Relaxed surfaces of Ba6Ti5OS15 (C2221)

Miller indices refer to the conventional cell with roughly a = 6.8 Å, b = 15.8 Å, c = 24.0 Å. A slab's termination, or an adsorbate's site, needn't be the most stable one. Unless it was free, the lattice is the bulk crystal's, which may come from another functional.

A (010) slab (24 Ba, 4 O, 60 S and 20 Ti atoms), relaxed in r2SCAN:
108
Lattice="6.7422 0 0 0 23.9256 0 0 0 36.2823" pbc="T T F"
S 5.208 16.539 7.903
S 1.534 19.349 7.903
Ba 1.935 16.238 8.36
Ba 4.807 19.65 8.36
Ti 5.487 16.56 10.196
O 0 17.944 10.198
Ti 1.255 19.328 10.196
S 3.607 14.507 10.518
S 0.205 14.735 10.476
S 3.371 17.944 10.461
S 6.538 21.153 10.476
S 3.136 21.382 10.518
S 1.324 0.154 11.828
S 5.418 11.809 11.828
Ti 5.152 14.135 12.145
Ti 1.59 21.753 12.145
Ba 4.708 0.031 12.176
Ba 2.034 11.932 12.176
Ba 1.923 16.234 12.75
Ba 4.819 19.655 12.75
S 5.343 16.525 12.758
S 1.4 19.363 12.758
S 0.307 13.761 14
S 3.732 13.771 14.029
S 3.01 22.118 14.029
S 6.435 22.128 14
Ti 1.173 0.031 14.276
Ti 5.569 11.932 14.276
S 3.07 1.673 14.428
S 3.672 10.29 14.428
S 6.386 1.731 14.489
S 0.356 10.231 14.489
S 1.469 4.572 15.512
S 5.273 7.39 15.512
Ba 4.876 4.236 15.736
Ba 1.867 7.726 15.736
S 1.961 16.706 15.828
S 4.781 19.182 15.828
Ba 5.379 15.896 15.941
Ba 1.363 19.992 15.941
Ti 1.596 2.336 16.154
Ti 5.146 9.627 16.154
Ba 2.051 12.381 16.528
Ba 4.691 23.508 16.528
S 5.393 12.101 16.636
S 1.349 23.788 16.636
S 3.056 2.653 17.89
S 6.576 2.799 17.914
O 0 5.981 17.948
S 0.166 9.163 17.914
S 3.686 9.31 17.89
S 3.371 5.981 17.97
Ti 2.073 16.649 18.099
Ti 4.669 19.24 18.099
Ti 1.298 4.686 18.183
Ti 5.444 7.277 18.183
S 0 17.944 18.313
O 3.371 17.944 18.335
S 0.315 14.616 18.392
S 3.537 14.762 18.369
S 3.205 21.126 18.369
S 6.427 21.273 18.392
S 4.72 0.138 19.646
S 2.022 11.825 19.646
Ba 1.32 0.418 19.754
Ba 5.422 11.545 19.754
Ti 1.775 14.299 20.129
Ti 4.968 21.59 20.129
Ba 4.734 3.934 20.342
Ba 2.008 8.029 20.342
S 1.41 4.744 20.455
S 5.333 7.219 20.455
Ba 5.238 16.199 20.547
Ba 1.504 19.689 20.547
S 1.902 16.535 20.77
S 4.84 19.353 20.77
S 3.727 13.694 21.793
S 3.015 22.194 21.793
S 0.301 13.636 21.855
S 6.441 22.253 21.855
Ti 2.198 11.993 22.007
Ti 4.544 23.895 22.007
S 3.064 1.798 22.282
S 6.381 1.808 22.254
S 0.361 10.155 22.254
S 3.678 10.165 22.282
Ba 1.448 4.271 23.533
S 4.771 4.562 23.524
S 1.971 7.401 23.524
Ba 5.294 7.692 23.533
Ti 4.961 2.172 24.137
Ti 1.781 9.79 24.137
Ba 5.405 11.993 24.106
Ba 1.337 23.895 24.106
S 2.047 12.116 24.455
S 4.695 23.772 24.455
S 6.507 2.544 25.764
S 3.166 2.772 25.806
S 0 5.981 25.821
S 3.576 9.191 25.806
S 0.235 9.419 25.764
Ti 4.626 4.597 26.086
O 3.371 5.981 26.084
Ti 2.116 7.366 26.086
Ba 1.436 4.275 27.922
Ba 5.306 7.687 27.922
S 4.905 4.576 28.379
S 1.837 7.386 28.379

A (021) slab (24 Ba, 4 O, 60 S and 20 Ti atoms), relaxed in r2SCAN with the first 63 atoms held:
108
Lattice="6.7422 0 0 3.3711 25.1866 0 0 0 32.5278" pbc="T T F"
S 6.399 6.637 12.19
S 3.036 6.673 12.226
Ba 1.469 0.393 12.38
S 4.804 9.694 12.416
Ti 4.527 4.918 12.526
S 4.804 0.142 12.636
Ba 1.469 9.443 12.672
S 3.036 3.162 12.826
S 6.399 3.199 12.862
S 7.059 14.953 13.145
S 3.542 14.811 13.223
Ba 8.644 22.296 13.461
S 5.31 22.65 13.517
Ti 5.16 20.263 13.631
Ti 4.953 7.706 13.741
S 5.404 17.852 14.021
Ti 2.08 13.102 14.091
Ba 8.796 17.64 14.233
O 3.371 11.799 14.302
S 6.742 11.8 14.304
Ba 1.317 5.238 14.813
S 4.71 5.534 14.859
Ti 4.662 10.625 14.906
S 6.426 8.573 15.243
S 3.201 8.735 15.222
Ba 4.748 1.725 15.376
S 1.403 0.938 15.481
S 3.715 20.323 15.514
S 7.077 20.332 15.463
Ba 5.365 14.48 15.866
S 1.968 13.784 16.248
Ti 5.586 18.741 16.264
S 8.71 23.698 16.279
Ba 5.365 23.002 16.662
S 4.775 11.357 17.047
S 3.715 17.158 17.014
S 7.077 17.15 17.065
Ba 8.119 10.57 17.152
S 6.572 3.56 17.306
S 3.055 3.722 17.285
Ti 1.291 1.67 17.622
S 1.339 6.76 17.669
Ba 4.688 7.057 17.714
S 3.371 0.495 18.223
O 6.742 0.496 18.226
Ba 8.796 19.841 18.294
Ti 8.822 24.38 18.437
S 5.404 19.629 18.507
Ti 1.582 4.589 18.787
Ti 5.16 17.219 18.897
S 5.31 14.832 19.011
Ba 8.644 15.186 19.067
S 3.542 22.671 19.305
S 7.059 22.529 19.383
S 3.028 9.096 19.666
S 6.407 9.132 19.702
Ba 4.84 2.852 19.856
S 8.175 12.153 19.892
Ti 1.156 7.377 20.002
S 1.432 2.601 20.112
Ba 4.84 11.902 20.148
S 6.407 5.621 20.302
S 3.028 5.658 20.338
S 8.938 17.913 7.576
S 8.217 23.675 7.986
Ba 4.813 24.152 8.268
S 5.295 21.029 8.841
Ti 8.816 16.35 9.094
Ba 8.704 20.571 9.178
S 7.064 14.921 9.53
S 3.723 14.9 9.679
S 3.202 1.101 9.806
S 6.512 1.288 9.791
Ti 7.981 24.408 10.125
S 4.706 4.3 10.185
Ba 1.304 4.434 10.558
O 6.614 23.244 10.624
S 3.326 23.164 10.773
Ba 5.401 17.35 10.963
Ti 5.421 21.853 10.956
S 8.732 17.337 11.126
Ti 4.97 2.155 11.204
Ti 8.582 14.66 11.432
S 1.892 12.378 11.466
Ba 5.249 12.74 11.569
S 6.92 20.219 11.842
S 3.679 20.065 11.922
S 3.681 17.434 20.607
S 6.932 17.308 20.687
Ba 5.211 24.794 20.837
S 8.728 25.013 21.093
Ti 1.61 10.123 21.308
Ti 8.26 22.676 21.268
Ba 5.368 20.314 21.458
Ti 5.447 15.659 21.556
S 3.357 14.323 21.744
S 8.969 20.475 21.722
O 6.675 14.305 21.898
Ba 4.676 7.806 21.951
S 1.33 8.018 22.356
Ti 7.991 13.06 22.4
S 3.125 11.036 22.736
S 6.568 11.233 22.728
S 6.599 22.802 22.793
Ba 8.726 16.794 23.172
S 5.28 16.473 23.7
Ba 4.808 13.337 24.256
S 8.245 13.851 24.537

A (001) slab (12 Ba, 2 O, 30 S and 10 Ti atoms), relaxed in r2SCAN with the first 36 atoms held:
54
Lattice="6.7422 0 0 3.3711 7.8698 0 0 0 39.749" pbc="T T F"
O 3.371 3.837 12.144
S 6.742 3.84 12.144
Ti 4.662 4.044 13.447
S 4.775 6.306 13.421
S 4.804 1.388 13.554
Ba 1.469 1.552 13.872
Ba 8.119 6.16 14.202
S 3.201 3.753 15.342
S 6.426 3.723 15.502
Ti 4.953 2.025 15.856
S 6.399 0.218 16.387
S 3.036 0.264 16.364
Ba 4.688 5.597 17.714
S 8.081 5.461 17.982
Ti 4.527 0 18.125
S 4.71 2.408 18.268
Ba 1.317 2.273 18.536
S 6.407 7.606 19.886
S 9.77 7.652 19.863
Ti 8.324 5.845 20.394
S 3.055 4.147 20.748
S 6.572 4.116 20.908
Ba 4.748 1.71 22.048
Ba 4.84 6.318 22.378
S 8.175 6.482 22.696
S 1.403 1.564 22.829
Ti 8.033 3.826 22.803
S 3.371 4.03 24.106
O 6.742 4.033 24.106
S 5.339 1.564 25.384
Ti 5.451 3.826 25.41
S 5.31 6.482 25.516
Ba 8.644 6.318 25.835
Ba 1.994 1.71 26.165
S 6.913 4.116 27.304
S 3.687 4.147 27.464
S 2.27 0.201 7.484
Ti 2.054 2.017 8.647
S 7.115 3.506 8.791
S 3.66 3.63 8.997
Ba 5.465 6.063 9.913
Ba 5.365 1.524 10.474
S 8.749 6.291 10.724
S 1.991 1.239 10.802
Ti 2.064 4.048 10.833
Ti 5.11 5.963 27.833
S 7.023 7.609 28.22
S 3.638 7.607 28.35
Ba 5.428 2.253 29.507
Ba 8.707 5.314 29.988
S 1.839 2.139 30.322
S 5.345 5.508 30.321
Ti 5.96 7.844 30.251
S 7.736 7.865 31.546

A (011) slab (24 Ba, 4 O, 60 S and 20 Ti atoms), relaxed in r2SCAN with the first 60 atoms held:
108
Lattice="6.7422 0 0 0 28.6386 0 0 0 31.4791" pbc="T T F"
O 0 20.081 12.37
S 3.371 20.083 12.373
O 0 5.87 12.534
S 3.371 5.868 12.532
Ti 1.156 12.976 12.452
Ti 2.215 27.295 12.452
Ti 1.582 15.984 12.897
Ti 5.451 4.667 13.078
S 3.028 11.404 13.225
S 6.407 11.359 13.2
Ba 1.994 23.078 13.18
Ti 1.291 19.106 13.26
Ba 4.84 8.57 13.493
S 0.343 25.963 13.59
S 3.706 25.968 13.64
S 5.339 22.506 13.731
S 1.432 8.394 13.805
Ba 5.425 0.249 14.125
S 3.055 17.214 14.121
S 6.572 17.364 14.058
S 2.032 0.1 14.386
S 0.171 3.244 14.362
S 3.687 3.127 14.475
S 1.339 14.18 14.543
Ba 4.688 13.881 14.577
S 1.403 20.371 15.135
Ba 1.902 5.681 15.393
S 5.31 6.038 15.355
Ba 4.748 19.639 15.443
Ti 1.789 26.513 15.391
Ba 1.377 10.638 16.037
Ti 5.16 3.764 16.088
S 1.939 24.239 16.124
Ba 5.273 24.595 16.086
S 4.775 9.905 16.344
S 4.71 16.097 16.936
Ba 1.317 16.395 16.902
S 0.316 27.149 17.004
S 5.404 1.538 17.094
S 3.542 27.032 17.118
Ba 2.054 1.389 17.354
S 3.201 12.913 17.421
S 6.426 13.063 17.358
S 1.968 7.771 17.748
S 4.804 21.883 17.674
S 0.335 4.308 17.839
S 3.715 4.313 17.89
Ba 1.469 21.707 17.986
Ti 4.662 11.17 18.219
Ba 5.365 7.199 18.299
S 3.036 18.917 18.279
S 6.399 18.873 18.254
Ti 2.08 25.61 18.402
Ti 4.953 14.292 18.582
S 0 24.408 18.947
O 3.371 24.407 18.945
Ti 5.586 2.982 19.027
Ti 4.527 17.301 19.027
S 0 10.194 19.106
O 3.371 10.195 19.109
S 6.478 27.22 8.315
S 2.025 1.327 8.597
Ba 5.182 1.244 8.912
Ti 1.418 27.97 9.575
S 1.444 5.64 9.738
Ba 4.732 6.292 9.819
S 5.685 22.513 10.231
S 1.327 11.763 10.349
S 2.027 25.827 10.513
Ba 4.675 11.994 10.675
S 6.551 8.591 10.841
S 3.111 8.788 10.758
Ba 5.428 25.57 10.829
S 5.33 3.449 11.101
S 1.436 17.542 11.181
S 3.673 28.579 11.237
S 0.28 0.054 11.42
Ba 4.812 17.272 11.481
Ba 1.977 2.855 11.595
Ti 1.264 6.9 11.622
S 3.053 14.518 11.709
S 6.379 14.548 11.714
Ti 1.583 10.005 11.933
Ti 5.357 21.197 11.96
Ti 1.986 9.079 19.519
Ti 4.954 20.271 19.546
S 3.007 15.729 19.765
S 6.424 15.758 19.77
Ti 4.635 23.377 19.858
Ba 5.349 27.421 19.885
Ba 1.44 13.004 19.998
S 3.651 1.584 20.059
S 0.302 1.697 20.242
S 4.807 12.735 20.298
S 1.959 26.827 20.379
Ba 2.057 4.706 20.65
S 3.18 21.686 20.638
S 6.482 21.488 20.721
Ba 1.304 18.282 20.804
S 5.398 4.449 20.966
S 4.698 18.513 21.13
S 2.314 7.764 21.248
Ba 1.36 23.984 21.66
S 4.815 24.637 21.741
Ti 4.789 2.306 21.904
Ba 1.811 0.393 22.568
S 5.396 0.311 22.882
S 3.107 3.056 23.164
